Relaxed point defects in Y6Ni2Rh (Immm)

Each is one defect in a periodic cell, named by the atoms that it adds and removes. Nearby atoms may have rearranged, and its site needn't be the most stable one. Unless it was free, the lattice is the bulk crystal's, which may come from another functional.

One Ni vacancy (Ni11Rh6Y36, net moment 0.2 μB), relaxed in r2SCAN:
53
Lattice="-9.5062 0 0 0 9.5388 0 23.7654 -14.3083 -14.1888" pbc="T T T"
Ni 19.012 -9.563 -13.082
Y 12.49 -4.798 -12.557
Y 16.029 -4.798 -12.557
Y 19.012 -3.023 -11.954
Y 19.012 -6.51 -11.9
Y 14.259 -11.235 -11.736
Y 14.259 -7.779 -11.708
Y 11.285 -9.531 -11.08
Y 17.233 -9.531 -11.08
Ni 14.259 -4.758 -10.582
Rh 14.259 -9.558 -9.479
Ni 9.506 -7.962 -9.452
Rh 9.506 -4.763 -9.462
Y 7.024 -3.104 -9.484
Y 11.988 -3.104 -9.484
Ni 9.506 -1.58 -9.466
Y 7.034 -6.424 -9.449
Y 11.978 -6.424 -9.449
Ni 4.753 -4.743 -8.366
Y 7.73 -0.001 -7.834
Y 11.282 -0.001 -7.834
Y 4.753 -1.756 -7.202
Y 4.753 1.736 -7.179
Y 9.506 -6.525 -6.987
Y 9.506 -3.034 -7.01
Y 2.977 -4.771 -6.355
Y 6.529 -4.771 -6.355
Ni 9.506 0.026 -5.823
Ni 4.753 -3.193 -4.737
Y 2.281 -1.655 -4.74
Y 7.225 -1.655 -4.74
Rh 4.753 0.006 -4.727
Y 2.271 1.666 -4.705
Y 7.235 1.666 -4.705
Ni 4.753 3.19 -4.723
Rh 0 4.75 -4.71
Ni 0 0.011 -3.607
Y -2.974 4.777 -3.109
Y 2.974 4.777 -3.109
Y 0 3.073 -2.453
Y 0 6.529 -2.48
Y -4.753 -1.74 -2.289
Y -4.753 1.746 -2.235
Y -1.77 -0.029 -1.632
Y 1.77 -0.029 -1.632
Ni -4.753 4.745 -1.107
Y -7 3.181 0
Y -2.506 3.181 0
Rh 0 4.826 0
Y -7.021 6.465 0
Y -2.485 6.465 0
Ni 0 7.899 0
Rh -4.753 9.493 0
